Relaxed point defects in LaCuGe (P63/mmc)

Each is one defect in a periodic cell, named by the atoms that it adds and removes. Nearby atoms may have rearranged, and its site needn't be the most stable one. Unless it was free, the lattice is the bulk crystal's, which may come from another functional.

One La vacancy (Cu16Ge16La15), relaxed in r2SCAN:
47
Lattice="-6.4628 -3.7313 -8.2215 2.1543 11.1938 0 4.3085 22.3877 -16.443" pbc="T T T"
Cu 0 24.87 -22.621
Ge 0.001 27.35 -22.522
La -0.014 22.412 -20.554
Ge 2.145 21.138 -18.603
Ge -2.159 13.683 -18.458
Cu -2.155 16.167 -18.482
Ge 0.004 17.409 -18.465
Cu -0.011 19.894 -18.534
Cu 2.18 23.617 -18.485
La 2.18 18.716 -16.45
La 0.065 22.38 -16.45
La 2.178 26.077 -16.443
Cu -2.159 13.684 -14.399
Ge -2.153 16.164 -14.421
Cu 0.003 17.412 -14.404
Ge -0.001 19.9 -14.419
Cu 2.181 21.159 -14.408
Cu 4.308 24.846 -14.401
Ge 4.31 27.368 -14.428
Ge 2.144 23.638 -14.3
La 4.302 22.384 -12.395
La -4.302 7.466 -12.27
La -2.146 11.18 -12.332
La 0 14.925 -12.332
La 2.146 18.67 -12.332
Ge -2.144 6.212 -10.364
Cu -4.308 5.005 -10.264
Cu -2.181 8.691 -10.257
Cu -0.003 12.438 -10.261
Cu 2.159 16.166 -10.265
Ge -4.31 2.482 -10.237
Ge 0.001 9.95 -10.245
Ge 2.153 13.686 -10.243
La -2.178 3.773 -8.222
La -0.065 7.47 -8.214
La -2.18 11.134 -8.214
La 2.154 11.194 -8.222
Cu -2.18 6.233 -6.179
Ge -0.004 12.441 -6.2
Cu 2.155 13.684 -6.182
Ge 2.159 16.167 -6.206
Ge -2.145 8.712 -6.062
Cu 0.011 9.956 -6.131
La -2.154 3.731 -4.111
La 0.014 7.438 -4.111
Ge -0.001 2.5 -2.143
Cu 0 4.98 -2.044

One Cu vacancy (Cu15Ge16La16), relaxed in r2SCAN:
47
Lattice="-6.4628 -3.7313 -8.2215 2.1543 11.1938 0 4.3085 22.3877 -16.443" pbc="T T T"
Cu 0.014 24.9 -22.609
Ge 0.005 27.38 -22.609
La -0.035 22.368 -20.606
La 2.148 26.122 -20.547
Ge -2.145 13.68 -18.502
Cu -2.149 16.172 -18.498
Ge -0.004 17.41 -18.498
Cu -0.003 19.898 -18.522
Ge 2.158 21.153 -18.502
Cu 2.147 23.627 -18.498
La -0.008 22.383 -16.456
La 2.153 18.675 -16.448
La 4.309 22.436 -16.395
La 2.196 26.095 -16.395
Cu -2.173 13.676 -14.388
Ge -2.137 16.164 -14.388
Cu 0.004 17.425 -14.388
Ge -0.018 19.897 -14.388
Cu 2.14 21.13 -14.388
Ge 2.089 23.594 -14.388
Ge 4.316 27.434 -14.388
La 0.042 14.901 -12.38
La 4.309 22.436 -12.38
La -2.163 11.189 -12.32
La 2.153 18.675 -12.327
Ge -4.299 2.486 -10.274
Cu -4.303 4.978 -10.277
Ge -2.159 6.216 -10.277
Cu -2.157 8.705 -10.253
Ge 0.003 9.959 -10.274
Cu -0.007 12.434 -10.277
Ge 2.152 13.68 -10.297
Cu 2.151 16.167 -10.301
La -4.343 -0.02 -8.169
La -2.16 3.734 -8.228
La 2.17 18.646 -8.227
La 4.308 22.381 -8.228
Cu -2.141 6.215 -6.166
Ge -2.089 8.677 -6.166
Cu 0.029 9.949 -6.166
Ge 0.003 12.44 -6.166
Cu 2.155 13.682 -6.166
Ge 2.143 16.155 -6.166
La 0.015 7.452 -4.105
La 2.154 11.187 -4.104
Ge -0.002 2.486 -2.035
Cu -0.003 4.973 -2.031

One Ge vacancy (Cu16Ge15La16), relaxed in r2SCAN:
47
Lattice="-6.4628 -3.7313 -8.2215 2.1543 11.1938 0 4.3085 22.3877 -16.443" pbc="T T T"
Cu -0.001 24.873 -22.607
Ge 0.005 27.366 -22.609
La 0.024 22.401 -20.553
La -2.155 18.635 -20.549
Ge -2.131 13.676 -18.498
Cu -2.161 16.155 -18.498
Ge -0.013 17.384 -18.498
Cu 0.098 19.838 -18.498
Ge 2.161 21.167 -18.498
Cu 2.165 23.638 -18.498
La 0 14.92 -16.432
La -2.155 18.635 -16.448
La 2.158 18.65 -16.417
La 0.024 22.401 -16.444
La 4.304 22.39 -16.432
Cu -2.155 13.679 -14.39
Ge -2.149 16.172 -14.388
Cu 0 17.412 -14.388
Ge -0.013 19.905 -14.432
Cu 2.152 21.144 -14.39
Ge 2.157 23.633 -14.36
Cu 4.306 24.874 -14.344
Ge 4.306 27.349 -14.343
La -2.166 11.187 -12.351
La 2.151 18.663 -12.358
La -0.019 14.935 -12.327
Ge -4.325 2.509 -10.277
Cu -4.324 4.976 -10.277
Ge -2.185 6.222 -10.277
Cu -2.156 8.71 -10.277
Ge 0.01 9.925 -10.277
Cu -0.103 12.378 -10.277
Cu 2.149 16.285 -10.277
La -4.321 -0.007 -8.203
La -2.173 3.742 -8.227
La -0.003 7.469 -8.195
Cu -2.155 6.219 -6.166
Cu -0.002 9.951 -6.164
Ge 0.003 12.439 -6.193
Cu 2.151 13.68 -6.209
Ge 2.152 16.155 -6.21
Ge -2.167 8.711 -6.122
La -2.154 3.726 -4.122
La 0.004 7.457 -4.137
La 2.15 11.197 -4.122
Ge 0.002 2.489 -2.055
Cu 0.002 4.972 -2.055
